Relaxed structures: R-3m SrNiF6(11-20) on Fm-3m CrN(100)

2 cells of SrNiF6(11-20) on 3 of CrN(100), with [0001] along [01-3]; the film is strained by −0.6% and −3.2% in the plane and +2.0% along its normal. The learned potential PET-MAD placed the film on the substrate, for up to three pairs of terminations. DFT then relaxed up to 6 Å on each side of the interface, with the rest of the substrate held and the rest of the film rigid, and the same atoms of each slab alone.

The strained slab of R-3m SrNiF6(11-20) alone (72 F, 12 Ni and 12 Sr atoms), relaxed in r2SCAN+rVV10:
96
Lattice="2.9853 5.7655 0 -5.9706 5.7655 0 0 0 34.56" pbc="T T F"
F -0.287 2.066 7.016
F -1.78 7.832 7.016
F -3.923 6.421 7.065
F 0.555 6.421 7.065
Ni -1.315 1.334 8.239
F -1.988 5.518 8.168
F 2.49 5.518 8.168
Ni -2.808 7.099 8.239
F -2.138 2.913 8.288
F -3.631 8.679 8.288
Sr -4.309 4.219 8.428
Sr 0.169 4.219 8.428
F -0.199 1.958 9.491
F -3.834 6.424 9.54
F 0.644 6.424 9.54
F -1.692 7.724 9.491
F -3.195 3.606 10.688
F 1.283 3.606 10.688
F -1.013 4.859 10.667
F -2.506 10.625 10.667
F -1.315 2.625 11.885
Ni -2.087 4.218 11.919
F -2.852 5.811 11.945
F 1.626 5.811 11.945
Sr -5.067 7.097 11.858
Sr -0.589 7.097 11.858
F -2.808 8.391 11.885
Ni -3.579 9.984 11.919
F -3.178 3.581 13.148
F 1.3 3.581 13.148
F -0.975 4.823 13.149
F -2.467 10.588 13.149
F -0.226 1.939 14.257
F -3.922 6.462 14.256
F 0.556 6.462 14.256
F -1.718 7.705 14.257
Ni -1.329 1.319 15.498
F -2.089 2.923 15.496
Sr -4.314 4.201 15.498
Sr 0.164 4.201 15.498
F -2.061 5.479 15.498
F 2.417 5.479 15.498
Ni -2.821 7.084 15.498
F -3.582 8.689 15.496
F -0.228 1.94 16.74
F -3.924 6.464 16.738
F 0.554 6.464 16.738
F -1.721 7.706 16.74
F -3.176 3.579 17.846
F 1.302 3.579 17.846
F -0.972 4.822 17.848
F -2.465 10.588 17.848
F -1.315 2.597 19.089
Ni -2.075 4.201 19.088
F -2.835 5.806 19.087
F 1.643 5.806 19.087
Sr -5.06 7.084 19.089
Sr -0.582 7.084 19.089
F -2.807 8.362 19.089
Ni -3.568 9.967 19.088
F -3.178 3.581 20.329
F 1.3 3.581 20.329
F -0.975 4.823 20.331
F -2.467 10.588 20.331
F -0.226 1.939 21.439
F -3.922 6.462 21.437
F 0.556 6.462 21.437
F -1.718 7.705 21.439
Ni -1.332 1.324 22.671
F -2.105 2.917 22.669
Sr -4.319 4.205 22.709
Sr 0.159 4.205 22.709
F -2.051 5.497 22.691
F 2.427 5.497 22.691
Ni -2.825 7.089 22.671
F -3.598 8.682 22.669
F -0.253 1.956 23.924
F -3.921 6.468 23.914
F 0.557 6.468 23.914
F -1.745 7.722 23.924
F -3.131 3.563 25.089
F 1.347 3.563 25.089
F -0.985 4.838 25.11
F -2.478 10.604 25.11
Sr -5.064 7.093 26.168
Sr -0.586 7.093 26.168
F -1.258 2.627 26.418
Ni -2.075 4.21 26.385
F -2.893 5.792 26.378
F 1.585 5.792 26.378
F -2.751 8.392 26.418
Ni -3.568 9.975 26.385
F -3.167 3.518 27.577
F 1.311 3.518 27.577
F -1.015 4.916 27.596
F -2.508 10.682 27.596
